Relaxed structures from a DFT study of Bi in place of Pb at the head-to-tail 90° domain wall on (101) in tetragonal PbTiO3

They can include metastable forms and reference structures, such as a clean host or a free molecule. Learned potentials proposed many of the starting structures, and made any amorphous part.

The defect with the wall at one place (BiO156Pb51Ti52, charge +1), relaxed in r2SCAN+rVV10:
260
Lattice="5.7218 7.7498 0 -5.7218 7.7498 0 3.3436 -0.0001 37.0891" pbc="T T T"
O -4.176 5.812 0.409
O 1.546 5.812 0.409
O -4.175 9.687 0.409
O 1.546 9.687 0.409
O -1.305 1.938 0.467
O -1.305 5.812 0.467
O -1.305 9.687 0.467
O -1.305 13.562 0.467
O 0.145 3.875 1.834
O 5.867 7.75 1.834
O 0.145 7.75 1.834
O 0.145 11.625 1.834
Ti -0.041 1.938 2.095
Ti -0.041 5.813 2.095
Ti -0.042 9.688 2.095
Ti -0.041 13.562 2.095
Pb 2.724 3.875 2.224
Pb -2.998 7.75 2.224
Pb 2.724 7.75 2.224
Pb 2.724 11.625 2.224
O 1.495 1.938 3.271
O -1.365 5.813 3.285
O 1.495 5.813 3.271
O 4.357 5.813 3.285
O -1.365 9.688 3.285
O 1.495 9.688 3.271
O 4.357 9.688 3.285
O 1.496 13.563 3.271
O 2.812 3.876 4.689
O -2.91 7.75 4.688
O 2.812 7.75 4.689
O 2.812 11.625 4.689
Ti -3.161 5.813 4.955
Ti 2.56 5.813 4.955
Ti -3.161 9.688 4.955
Ti 2.56 9.688 4.955
Pb -0.417 3.876 5.064
Pb -0.417 7.751 5.064
Pb 5.305 7.75 5.064
Pb -0.417 11.626 5.064
O 1.253 1.938 6.136
O -1.602 5.813 6.13
O 1.252 5.813 6.136
O 4.12 5.813 6.13
O -1.602 9.688 6.13
O 1.253 9.688 6.136
O 4.12 9.688 6.13
O 1.253 13.563 6.136
O -0.297 3.876 7.556
O -0.297 7.751 7.556
O 5.425 7.751 7.556
O -0.297 11.626 7.556
Ti -0.56 1.938 7.811
Ti -0.56 5.813 7.811
Ti -0.56 9.689 7.811
Ti -0.56 13.563 7.811
Pb 2.181 3.877 7.924
Pb -3.541 7.751 7.923
Pb 2.181 7.751 7.925
Pb 2.181 11.625 7.924
O 1.012 1.939 8.985
O -1.862 5.813 9
O 1.011 5.813 8.986
O 3.86 5.814 9
O -1.862 9.689 9
O 1.011 9.689 8.986
O 3.86 9.688 9
O 1.012 13.563 8.984
O 2.308 3.877 10.416
O -3.414 7.751 10.415
O 2.306 7.751 10.415
O 2.308 11.625 10.416
Ti 2.048 1.939 10.666
Ti 2.046 5.814 10.669
Ti 2.047 9.688 10.668
Ti 2.048 13.563 10.666
Pb -0.939 3.874 10.773
Pb -0.939 7.751 10.771
Pb 4.782 7.751 10.775
Pb -0.939 11.629 10.773
O 0.737 1.938 11.85
O -2.106 5.814 11.848
O -2.106 9.689 11.848
O 0.737 13.565 11.85
O 0.734 5.814 11.852
O 3.613 5.816 11.851
O 0.735 9.689 11.852
O 3.614 9.687 11.851
O -0.8 3.874 13.269
O -0.8 7.752 13.272
O 4.926 7.752 13.271
O -0.8 11.629 13.269
Ti -1.024 5.814 13.519
Ti 4.696 5.813 13.526
Ti -1.024 9.689 13.519
Ti 4.696 9.69 13.526
Pb 1.708 3.879 13.604
Pb -4.017 7.751 13.593
Pb 1.707 7.751 13.605
Pb 1.708 11.623 13.603
O 0.532 1.938 14.678
O -2.345 5.803 14.73
O 0.525 5.806 14.676
O 3.376 5.818 14.734
O -2.345 9.701 14.73
O 0.524 9.697 14.676
O 3.375 9.686 14.733
O 0.533 13.566 14.677
O 1.881 3.875 16.091
O -3.824 7.752 16.076
O 1.863 7.752 16.082
O 1.88 11.629 16.09
Ti 1.88 1.934 16.32
Ti 1.869 5.816 16.341
Ti 1.869 9.686 16.341
Ti 1.88 13.567 16.32
Pb -1.019 3.913 16.421
Pb -0.997 7.75 16.433
Pb 4.69 7.751 16.419
Pb -1.021 11.587 16.42
O 0.423 1.907 17.53
O -2.429 5.802 17.5
O 0.405 5.799 17.513
O 3.272 5.836 17.523
O -2.428 9.701 17.499
O 0.406 9.704 17.513
O 3.273 9.668 17.522
O 0.422 13.596 17.529
O -0.961 3.869 18.934
O -0.957 7.751 18.897
O 4.671 7.751 18.924
O -0.961 11.634 18.934
Ti 5.037 5.777 19.135
Ti 5.036 9.725 19.136
Ti -0.711 5.831 19.174
Ti -0.711 9.671 19.174
Pb 2.254 3.869 19.269
Pb -3.456 7.75 19.283
Pb 2.254 11.632 19.269
Bi 2.434 7.75 19.441
O -2.269 5.824 20.345
O 0.613 5.848 20.339
O 3.404 5.885 20.304
O 3.403 9.618 20.304
O -2.27 9.678 20.345
O 0.612 9.655 20.34
O 0.584 1.937 20.355
O 0.585 13.565 20.354
O 2.166 3.884 21.749
O 2.15 7.751 21.681
O 2.166 11.617 21.749
O -3.577 7.751 21.774
Ti 2.396 1.93 22.036
Ti 2.396 13.571 22.036
Ti 2.367 5.776 22.058
Ti 2.367 9.725 22.058
Pb -0.373 3.864 22.181
Pb -0.382 7.751 22.165
Pb 5.372 7.75 22.171
Pb -0.373 11.637 22.181
O 0.835 1.952 23.2
O -2.013 5.814 23.207
O 0.842 5.835 23.205
O 3.709 5.806 23.193
O -2.012 9.687 23.206
O 0.842 9.667 23.205
O 3.71 9.695 23.193
O 0.835 13.549 23.2
O -0.461 3.881 24.62
O -0.473 7.75 24.633
O 5.265 7.75 24.624
O -0.461 11.619 24.62
Ti -0.226 5.817 24.919
Ti 5.504 5.812 24.909
Ti -0.226 9.683 24.919
Ti 5.504 9.689 24.909
Pb -2.975 7.75 25.045
Pb 2.749 3.87 25.052
Pb 2.754 7.75 25.051
Pb 2.749 11.63 25.052
O 1.097 1.94 26.076
O -1.778 5.81 26.075
O 1.095 5.815 26.079
O 3.945 5.811 26.067
O -1.778 9.69 26.075
O 1.094 9.685 26.079
O 3.945 9.69 26.067
O 1.097 13.56 26.076
O 2.646 3.875 27.498
O -3.075 7.75 27.497
O 2.649 7.75 27.491
O 2.646 11.625 27.498
Ti 2.889 1.936 27.784
Ti 2.89 5.811 27.779
Ti 2.89 9.688 27.779
Ti 2.889 13.564 27.784
Pb 0.141 3.875 27.912
Pb 0.142 7.75 27.912
Pb 5.861 7.75 27.911
Pb 0.141 11.624 27.912
O 1.332 1.937 28.941
O -1.516 5.813 28.949
O 1.334 5.815 28.941
O 4.207 5.813 28.945
O -1.516 9.687 28.949
O 1.334 9.685 28.941
O 4.207 9.687 28.945
O 1.332 13.562 28.941
O 0.034 3.875 30.365
O 0.033 7.75 30.368
O 5.755 7.75 30.365
O 0.034 11.624 30.365
Ti 0.279 5.812 30.646
Ti 6.001 5.812 30.646
Ti 0.279 9.687 30.646
Ti 6.001 9.687 30.646
Pb 3.255 3.874 30.772
Pb -2.466 7.75 30.773
Pb 3.255 7.75 30.771
Pb 3.255 11.625 30.772
O 1.595 1.937 31.814
O -1.28 5.812 31.808
O 1.596 5.812 31.814
O 4.441 5.812 31.807
O -1.28 9.688 31.809
O 1.596 9.687 31.814
O 4.441 9.687 31.807
O 1.596 13.562 31.814
O 3.141 3.875 33.233
O -2.581 7.75 33.233
O 3.141 7.75 33.232
O 3.14 11.624 33.233
Ti 3.378 1.937 33.51
Ti 3.377 5.812 33.509
Ti 3.377 9.687 33.509
Ti 3.378 13.562 33.51
Pb 0.639 3.875 33.625
Pb 0.639 7.749 33.625
Pb 6.361 7.75 33.625
Pb 0.639 11.624 33.625
O 1.821 1.937 34.669
O -1.024 5.812 34.684
O 1.821 5.812 34.669
O 4.698 5.812 34.684
O -1.024 9.687 34.685
O 1.821 9.687 34.669
O 4.698 9.687 34.684
O 1.821 13.562 34.669
O 0.502 3.875 36.08
O 0.502 7.75 36.08
O 6.224 7.75 36.08
O 0.502 11.625 36.08
Ti 0.677 5.812 36.366
Ti 6.399 5.812 36.366
Ti 0.677 9.687 36.366
Ti 6.399 9.687 36.366
Pb 3.654 3.875 36.454
Pb -2.068 7.75 36.454
Pb 3.654 7.75 36.454
Pb 3.653 11.624 36.454

The defect with the wall at one place (BiO156Pb51Ti52, charge +1), relaxed in r2SCAN+rVV10:
260
Lattice="5.7218 7.7498 0 -5.7218 7.7498 0 3.1135 -0.0001 37.0891" pbc="T T T"
O 1.332 1.938 0.407
O 1.331 5.813 0.407
O 1.331 9.687 0.407
O 1.332 13.562 0.407
O -1.519 5.813 0.464
O 4.203 5.813 0.464
O -1.519 9.687 0.464
O 4.203 9.687 0.464
O -0.069 3.875 1.831
O -0.069 7.75 1.831
O 5.653 7.75 1.831
O -0.069 11.625 1.831
Ti -0.257 1.938 2.089
Ti -0.257 5.813 2.089
Ti -0.257 9.688 2.089
Ti -0.257 13.562 2.089
Pb 2.507 3.875 2.217
Pb -3.215 7.75 2.217
Pb 2.507 7.75 2.217
Pb 2.507 11.625 2.217
O 1.281 1.938 3.267
O -1.579 5.813 3.282
O 1.281 5.813 3.267
O 4.143 5.813 3.281
O -1.579 9.688 3.282
O 1.281 9.688 3.267
O 4.143 9.688 3.281
O 1.281 13.562 3.267
O 2.6 3.875 4.684
O -3.122 7.75 4.684
O 2.6 7.75 4.684
O 2.6 11.625 4.684
Ti -3.374 5.813 4.949
Ti 2.348 5.813 4.949
Ti -3.374 9.688 4.949
Ti 2.348 9.688 4.948
Pb -0.629 3.875 5.055
Pb -0.63 7.75 5.055
Pb 5.092 7.75 5.055
Pb -0.63 11.625 5.055
O 1.041 1.938 6.131
O -1.813 5.813 6.124
O 1.042 5.813 6.131
O 3.909 5.813 6.124
O -1.813 9.688 6.124
O 1.042 9.688 6.131
O 3.909 9.688 6.124
O 1.041 13.563 6.131
O -0.504 3.876 7.549
O -0.505 7.75 7.55
O 5.217 7.75 7.549
O -0.504 11.625 7.549
Ti -0.767 1.938 7.801
Ti -0.768 5.813 7.801
Ti -0.768 9.688 7.801
Ti -0.767 13.563 7.801
Pb 1.974 3.876 7.915
Pb -3.748 7.751 7.915
Pb 1.974 7.751 7.915
Pb 1.974 11.625 7.915
O 0.804 1.938 8.979
O -2.068 5.813 8.992
O 0.804 5.813 8.979
O 3.654 5.813 8.991
O -2.068 9.688 8.992
O 0.804 9.688 8.979
O 3.654 9.688 8.991
O 0.805 13.563 8.979
O 2.107 3.876 10.408
O -3.614 7.751 10.408
O 2.107 7.751 10.407
O 2.107 11.625 10.408
Ti 1.843 1.939 10.656
Ti 1.842 5.814 10.657
Ti 1.842 9.688 10.657
Ti 1.843 13.563 10.656
Pb -1.141 3.876 10.76
Pb -1.141 7.751 10.761
Pb 4.581 7.751 10.759
Pb -1.141 11.626 10.76
O 0.54 1.938 11.845
O -2.305 5.813 11.837
O 0.539 5.815 11.846
O 3.417 5.813 11.836
O -2.305 9.689 11.837
O 0.539 9.687 11.846
O 3.417 9.688 11.836
O 0.54 13.564 11.845
O -0.996 3.875 13.265
O -1.002 7.751 13.266
O 4.726 7.751 13.262
O -0.996 11.627 13.265
Ti -1.253 5.814 13.506
Ti 4.47 5.814 13.504
Ti -1.253 9.689 13.506
Ti 4.47 9.689 13.504
Pb 1.473 3.881 13.609
Pb -4.248 7.751 13.6
Pb 1.472 7.751 13.611
Pb 1.473 11.621 13.609
O 0.323 1.934 14.686
O -2.555 5.804 14.709
O 0.318 5.812 14.685
O 3.169 5.814 14.705
O -2.555 9.698 14.709
O 0.318 9.691 14.685
O 3.169 9.689 14.705
O 0.323 13.568 14.686
O 1.634 3.871 16.099
O -4.07 7.751 16.092
O 1.63 7.751 16.1
O 1.634 11.631 16.099
Ti 1.442 1.933 16.352
Pb 4.146 3.855 16.408
Ti 1.429 5.816 16.37
Pb -1.548 7.751 16.427
Pb 4.146 7.751 16.406
Ti 1.429 9.686 16.371
Pb 4.147 11.647 16.408
Ti 1.442 13.569 16.352
O -2.763 5.805 17.499
O 2.943 5.817 17.511
O -2.763 9.698 17.499
O 2.943 9.686 17.511
O 0.085 1.905 17.571
O 0.077 5.803 17.564
O 0.077 9.699 17.564
O 0.085 13.597 17.571
O -1.371 7.751 18.919
O 4.244 7.751 18.941
O 4.355 3.885 18.957
O 4.355 11.618 18.957
Ti 4.586 5.774 19.137
Ti 4.586 9.728 19.137
Ti -1.163 5.833 19.18
Ti -1.163 9.669 19.18
Pb 1.788 3.875 19.287
Pb -3.918 7.751 19.304
Pb 1.788 11.627 19.287
Bi 1.988 7.751 19.453
O 2.961 5.881 20.307
O 2.961 9.622 20.307
O 3.015 1.93 20.354
O 0.17 5.845 20.357
O 5.863 5.822 20.366
O 0.169 9.658 20.357
O 5.863 9.681 20.366
O 3.015 13.573 20.354
O 1.712 7.751 21.683
O 1.722 3.883 21.752
O 7.426 7.751 21.78
O 1.721 11.619 21.752
Ti 1.946 1.931 22.043
Ti 1.946 13.571 22.043
Ti 1.915 5.776 22.062
Ti 1.915 9.726 22.062
Pb -0.827 3.864 22.178
Pb -0.833 7.751 22.16
Pb 4.92 7.751 22.167
Pb -0.828 11.638 22.178
O 3.264 1.939 23.21
O 0.399 5.836 23.213
O 3.263 5.805 23.194
O 6.114 5.8 23.207
O 0.399 9.665 23.213
O 3.263 9.697 23.194
O 6.114 9.702 23.207
O 3.264 13.563 23.211
O 4.815 3.87 24.625
O -0.92 7.751 24.638
O 4.818 7.751 24.628
O 4.815 11.632 24.625
Ti -0.671 5.818 24.922
Ti 5.06 5.812 24.911
Ti -0.671 9.683 24.922
Ti 5.06 9.689 24.911
Pb -3.419 7.75 25.047
Pb 2.305 3.871 25.053
Pb 2.311 7.75 25.052
Pb 2.305 11.63 25.053
O 3.498 1.941 26.078
O 0.649 5.816 26.084
O 3.499 5.811 26.069
O 6.373 5.811 26.081
O 0.649 9.685 26.084
O 3.499 9.69 26.07
O 6.373 9.69 26.081
O 3.498 13.56 26.079
O 2.202 3.876 27.502
O 2.205 7.75 27.494
O 7.924 7.75 27.501
O 2.202 11.625 27.502
Ti 2.447 1.936 27.785
Ti 2.448 5.812 27.78
Ti 2.448 9.688 27.78
Ti 2.447 13.564 27.785
Pb -0.301 3.875 27.911
Pb 5.419 7.75 27.91
Pb -0.3 7.75 27.911
Pb -0.301 11.625 27.911
O 0.891 5.815 28.943
O 3.764 5.813 28.947
O 6.611 5.813 28.943
O 0.891 9.685 28.943
O 3.764 9.687 28.947
O 6.611 9.688 28.943
O 3.763 1.938 28.951
O 3.763 13.563 28.951
O 5.313 3.875 30.367
O 5.312 7.75 30.367
O -0.41 7.75 30.37
O 5.312 11.625 30.367
Ti -0.163 5.813 30.646
Ti 5.559 5.813 30.646
Ti -0.163 9.687 30.646
Ti 5.559 9.687 30.646
Pb 2.814 3.875 30.77
Pb -2.907 7.75 30.771
Pb 2.813 7.75 30.77
Pb 2.814 11.625 30.77
O 3.999 1.938 31.809
O 1.153 5.812 31.815
O 3.998 5.812 31.808
O 6.874 5.813 31.815
O 1.153 9.687 31.816
O 3.998 9.688 31.808
O 6.874 9.687 31.815
O 3.999 13.562 31.809
O 2.697 3.875 33.233
O 2.697 7.75 33.233
O 8.419 7.75 33.234
O 2.696 11.625 33.233
Ti 2.934 1.938 33.508
Ti 2.934 5.812 33.507
Ti 2.934 9.687 33.507
Ti 2.934 13.562 33.508
Pb 0.196 3.875 33.621
Pb 0.196 7.75 33.621
Pb 5.918 7.75 33.621
Pb 0.196 11.625 33.621
O 4.254 1.938 34.684
O 1.377 5.813 34.668
O 4.254 5.812 34.684
O 7.099 5.812 34.668
O 1.377 9.687 34.668
O 4.254 9.687 34.683
O 7.099 9.687 34.668
O 4.254 13.562 34.684
O 5.779 3.875 36.079
O 0.057 7.75 36.079
O 5.779 7.75 36.079
O 5.779 11.625 36.079
Pb 3.209 3.875 36.449
Ti 0.232 5.812 36.362
Ti 5.954 5.812 36.362
Pb -2.513 7.75 36.448
Pb 3.209 7.75 36.448
Ti 0.232 9.687 36.362
Ti 5.954 9.687 36.362
Pb 3.209 11.625 36.448

The defect with the wall at one place (BiO156Pb51Ti52, charge +1), relaxed in r2SCAN+rVV10:
260
Lattice="5.7218 7.7498 0 -5.7218 7.7498 0 2.8701 -0.0001 37.0891" pbc="T T T"
O 1.337 1.938 0.405
O 1.337 5.813 0.405
O 1.337 9.688 0.405
O 1.337 13.563 0.405
O -1.514 5.813 0.463
O 4.208 5.813 0.463
O -1.514 9.688 0.463
O 4.208 9.688 0.463
O -0.066 3.875 1.829
O -0.066 7.75 1.829
O 5.656 7.75 1.829
O -0.066 11.625 1.829
Ti -0.25 1.937 2.093
Ti -0.25 5.812 2.092
Ti -0.25 9.687 2.092
Ti -0.25 13.562 2.093
Pb 2.517 3.874 2.223
Pb -3.205 7.749 2.223
Pb 2.517 7.749 2.223
Pb 2.517 11.624 2.223
O 1.285 1.937 3.268
O -1.576 5.812 3.28
O 1.285 5.812 3.267
O 4.146 5.812 3.28
O -1.576 9.687 3.28
O 1.285 9.687 3.267
O 4.146 9.687 3.28
O 1.285 13.562 3.268
O 2.601 3.874 4.684
O -3.12 7.749 4.684
O 2.601 7.749 4.684
O 2.601 11.624 4.684
Ti -3.371 5.812 4.953
Ti 2.351 5.811 4.953
Ti -3.371 9.686 4.953
Ti 2.351 9.687 4.953
Pb -0.624 3.874 5.063
Pb -0.624 7.749 5.062
Pb 5.097 7.749 5.063
Pb -0.624 11.624 5.063
O 1.043 1.936 6.133
O -1.811 5.811 6.125
O 1.042 5.812 6.132
O 3.911 5.811 6.125
O -1.811 9.687 6.125
O 1.042 9.686 6.132
O 3.911 9.687 6.125
O 1.043 13.562 6.133
O -0.507 7.749 7.55
O -0.506 3.873 7.551
O 5.214 7.749 7.55
O -0.506 11.624 7.551
Ti -0.768 1.936 7.807
Ti -0.768 5.811 7.806
Ti -0.768 9.686 7.806
Ti -0.768 13.561 7.807
Pb 1.975 3.872 7.924
Pb -3.747 7.748 7.925
Pb 1.975 7.748 7.923
Pb 1.975 11.624 7.924
O 0.8 1.935 8.984
O -2.071 5.81 8.993
O 0.801 5.811 8.982
O 3.65 5.81 8.992
O -2.071 9.686 8.993
O 0.801 9.685 8.982
O 3.649 9.686 8.992
O 0.8 13.562 8.984
O 2.099 3.873 10.41
O -3.62 7.748 10.413
O 2.102 7.748 10.411
O 2.099 11.623 10.409
Ti 1.836 1.936 10.666
Ti 1.837 5.81 10.662
Ti 1.837 9.686 10.661
Ti 1.836 13.56 10.665
Pb -1.144 3.875 10.771
Pb -1.144 7.748 10.772
Pb 4.579 7.748 10.77
Pb -1.144 11.621 10.771
O -2.312 5.806 11.838
O 0.534 5.81 11.85
O 3.41 5.808 11.837
O -2.312 9.689 11.839
O 0.534 9.684 11.85
O 3.41 9.687 11.837
O 0.535 1.933 11.856
O 0.534 13.563 11.855
O -1.008 3.871 13.271
O -1.018 7.747 13.264
O 4.708 7.748 13.263
O -1.008 11.623 13.272
Ti -1.27 5.81 13.515
Ti 4.453 5.811 13.511
Ti -1.27 9.685 13.516
Ti 4.452 9.685 13.511
Pb 1.465 3.879 13.624
Pb -4.258 7.748 13.624
Pb 1.463 7.749 13.619
Pb 1.465 11.618 13.624
O 0.297 1.923 14.708
O -2.579 5.806 14.706
O 0.299 5.814 14.693
O 3.143 5.803 14.699
O -2.579 9.686 14.708
O 0.298 9.676 14.692
O 3.142 9.689 14.697
O 0.297 13.571 14.704
O 1.598 3.866 16.108
O -4.102 7.749 16.138
O 1.615 7.744 16.12
O 1.595 11.625 16.106
Ti 1.378 1.941 16.371
Pb 4.115 3.886 16.432
Ti 1.383 5.818 16.377
Pb -1.593 7.753 16.429
Pb 4.104 7.754 16.441
Ti 1.383 9.682 16.377
Pb 4.111 11.628 16.434
Ti 1.379 13.561 16.371
O -2.788 5.779 17.53
O 2.931 5.776 17.518
O -2.78 9.709 17.534
O 2.929 9.706 17.516
O 0.051 1.939 17.584
O 0.048 5.804 17.566
O 0.052 9.678 17.566
O 0.052 13.554 17.581
O -1.476 7.745 18.879
O 4.261 7.748 18.899
O 4.305 3.867 18.983
O 4.295 11.625 18.983
Ti -1.445 9.693 19.147
Ti -1.429 5.832 19.155
Ti 4.33 5.832 19.167
Ti 4.343 9.692 19.161
Pb 1.467 3.928 19.269
Pb 7.196 7.757 19.294
Pb 1.47 11.629 19.269
Bi 1.445 7.798 19.523
O 0.045 5.949 20.298
O 2.803 5.893 20.323
O 0.05 9.53 20.29
O 2.793 9.591 20.315
O 2.859 1.922 20.365
O 5.706 5.839 20.361
O 5.701 9.658 20.366
O 2.854 13.576 20.362
O 1.483 3.89 21.719
O 1.494 7.753 21.715
O 1.486 11.615 21.718
O 7.208 7.753 21.773
Ti 1.695 1.936 22.026
Ti 1.696 13.576 22.026
Ti 1.689 5.775 22.05
Pb 4.67 7.758 22.146
Ti 1.688 9.739 22.058
Pb -1.069 3.87 22.173
Pb -1.105 7.758 22.171
Pb -1.074 11.651 22.173
O 3.015 1.951 23.199
O 0.162 5.826 23.195
O 3.032 5.792 23.192
O 5.877 5.793 23.193
O 0.162 9.679 23.196
O 3.034 9.714 23.194
O 5.878 9.711 23.194
O 3.015 13.556 23.199
O 4.575 3.873 24.613
O -1.157 7.754 24.62
O 4.582 7.753 24.613
O 4.576 11.634 24.614
Ti -0.908 5.818 24.911
Ti 4.816 5.818 24.904
Ti -0.909 9.69 24.912
Ti 4.816 9.69 24.903
Pb 2.063 3.869 25.047
Pb -3.662 7.754 25.043
Pb 2.064 11.639 25.048
Pb 2.068 7.753 25.05
O 3.262 1.942 26.069
O 0.412 5.82 26.07
O 3.263 5.815 26.062
O 6.134 5.815 26.068
O 0.411 9.687 26.071
O 3.263 9.691 26.062
O 6.134 9.691 26.068
O 3.262 13.564 26.069
O 1.965 3.877 27.493
O 1.967 7.752 27.484
O 7.687 7.752 27.492
O 1.966 11.627 27.493
Ti 2.21 1.939 27.78
Ti 2.21 5.813 27.776
Ti 2.21 9.691 27.776
Ti 2.21 13.566 27.78
Pb -0.54 3.876 27.909
Pb -0.539 7.752 27.909
Pb 5.18 7.752 27.908
Pb -0.54 11.628 27.91
O 3.527 1.939 28.944
O 0.654 5.817 28.935
O 3.527 5.815 28.94
O 6.374 5.815 28.936
O 0.654 9.687 28.935
O 3.527 9.689 28.94
O 6.374 9.69 28.936
O 3.527 13.565 28.944
O 5.077 3.877 30.36
O -0.646 7.751 30.363
O 5.076 7.752 30.361
O 5.077 11.626 30.36
Ti -0.401 5.814 30.643
Ti 5.321 5.814 30.644
Ti -0.401 9.688 30.643
Ti 5.321 9.689 30.644
Pb 2.575 3.876 30.771
Pb -3.146 7.751 30.771
Pb 2.574 7.751 30.77
Pb 2.575 11.626 30.77
O 3.763 1.94 31.804
O 0.917 5.814 31.809
O 3.762 5.814 31.803
O 6.639 5.814 31.81
O 0.917 9.689 31.809
O 3.762 9.689 31.803
O 6.638 9.689 31.81
O 3.763 13.563 31.804
O 2.461 3.876 33.228
O 2.461 7.751 33.227
O 8.183 7.751 33.228
O 2.461 11.626 33.228
Ti 2.697 1.938 33.507
Ti 2.696 5.813 33.507
Ti 2.696 9.688 33.507
Ti 2.697 13.563 33.507
Pb -0.042 3.876 33.623
Pb -0.042 7.75 33.623
Pb 5.679 7.75 33.624
Pb -0.042 11.625 33.623
O 4.018 1.938 34.681
O 1.141 5.813 34.665
O 4.018 5.813 34.68
O 6.863 5.813 34.665
O 1.141 9.688 34.665
O 4.018 9.688 34.68
O 6.863 9.688 34.665
O 4.018 13.563 34.68
O 5.542 3.875 36.076
O -0.18 7.75 36.076
O 5.542 7.75 36.076
O 5.542 11.625 36.076
Ti -0.006 5.812 36.364
Ti 5.716 5.813 36.364
Ti -0.006 9.687 36.363
Ti 5.716 9.687 36.364
Pb 2.97 3.875 36.453
Pb -2.752 7.75 36.453
Pb 2.97 7.75 36.453
Pb 2.97 11.625 36.453
